Relaxed surfaces of CsGaHf2O6 (Immm)

Miller indices refer to the conventional cell with roughly a = 4.0 Å, b = 17.6 Å, c = 9.6 Å. A slab's termination, or an adsorbate's site, needn't be the most stable one. Unless it was free, the lattice is the bulk crystal's, which may come from another functional.

A (010) slab (8 Cs, 8 Ga, 16 Hf and 48 O atoms), relaxed in r2SCAN with the first 40 atoms held:
80
Lattice="7.855 0 0 0 9.3967 0 0 0 34.2144" pbc="T T F"
O 1.964 1.58 13.16
O 5.891 1.58 13.16
O 1.964 4.698 13.161
O 5.891 4.698 13.161
O 1.964 7.817 13.16
O 5.891 7.817 13.16
Hf 0 1.57 13.746
Hf 3.928 1.57 13.746
Hf 0 7.827 13.746
Hf 3.928 7.827 13.746
Ga 0 4.698 13.869
Ga 3.928 4.698 13.869
O 0 3.164 14.918
O 3.928 3.164 14.918
O 0 6.232 14.918
O 3.928 6.232 14.918
O 0 0 14.985
O 3.928 0 14.985
Cs 1.964 2.306 17.107
Cs 5.891 2.306 17.107
Cs 1.964 7.091 17.107
Cs 5.891 7.091 17.107
O 0 0 19.229
O 3.928 0 19.229
O 0 3.164 19.297
O 3.928 3.164 19.297
O 0 6.232 19.297
O 3.928 6.232 19.297
Ga 0 4.698 20.345
Ga 3.928 4.698 20.345
Hf 0 1.57 20.468
Hf 3.928 1.57 20.468
Hf 0 7.827 20.468
Hf 3.928 7.827 20.468
O 1.964 1.58 21.054
O 5.891 1.58 21.054
O 1.964 4.698 21.054
O 5.891 4.698 21.054
O 1.964 7.817 21.054
O 5.891 7.817 21.054
Cs 3.928 2.369 8.517
Cs 0 7.028 8.517
O 1.964 4.698 10.309
O 5.891 4.698 10.309
O 2.014 1.53 10.385
O 5.841 1.53 10.385
O 1.914 7.867 10.385
O 5.942 7.867 10.385
Ga 1.964 0 11.437
Ga 5.891 0 11.437
Hf 1.946 3.129 11.548
Hf 5.909 3.129 11.548
Hf 1.981 6.268 11.548
Hf 5.874 6.268 11.548
O 0 0.01 12.141
O 3.928 3.12 12.12
O 0 6.276 12.12
O 3.928 9.387 12.141
O 0 3.118 12.152
O 3.928 6.278 12.152
O 0 0.01 22.074
O 0 3.118 22.062
O 3.928 3.12 22.094
O 0 6.276 22.094
O 3.928 6.278 22.062
O 3.928 9.387 22.074
Hf 1.946 3.129 22.666
Hf 5.909 3.129 22.666
Hf 1.981 6.268 22.666
Hf 5.874 6.268 22.666
Ga 1.964 0 22.778
Ga 5.891 0 22.778
O 2.014 1.53 23.829
O 5.841 1.53 23.829
O 1.914 7.867 23.829
O 5.942 7.867 23.829
O 1.964 4.698 23.905
O 5.891 4.698 23.905
Cs 3.928 2.369 25.697
Cs 0 7.028 25.697

A (010) slab (4 Cs, 4 Ga, 8 Hf and 24 O atoms), relaxed in r2SCAN with the first 14 atoms held:
40
Lattice="3.9275 0 0 0 9.3967 0 0 0 32.0923" pbc="T T F"
O 1.964 1.58 13.16
O 1.964 4.698 13.161
O 1.964 7.817 13.16
Hf 0 1.57 13.746
Hf 0 7.827 13.746
Ga 0 4.698 13.869
O 0 3.164 14.918
O 0 6.232 14.918
O 0 0 14.985
Cs 1.964 2.306 17.107
Cs 1.964 7.091 17.107
O 0 0 19.229
O 0 3.164 19.297
O 0 6.232 19.297
Cs 0 2.344 8.381
Cs 0 7.053 8.381
O 1.964 4.698 10.304
O 1.964 1.538 10.364
O 1.964 7.858 10.364
Ga 1.964 0 11.452
Hf 1.964 3.133 11.58
Hf 1.964 6.264 11.58
O 0 0 12.101
O 0 3.112 12.101
O 0 6.285 12.101
Ga 0 4.698 20.42
Hf 0 1.574 20.501
Hf 0 7.823 20.501
O 1.964 1.594 21.03
O 1.964 4.698 21.041
O 1.964 7.803 21.03
O 0 0 22.055
O 0 3.143 22.052
O 0 6.254 22.052
Hf 1.964 3.139 22.736
Hf 1.964 6.258 22.736
Ga 1.964 0 22.817
O 1.964 1.518 23.786
O 1.964 7.879 23.786
O 1.964 4.698 23.883
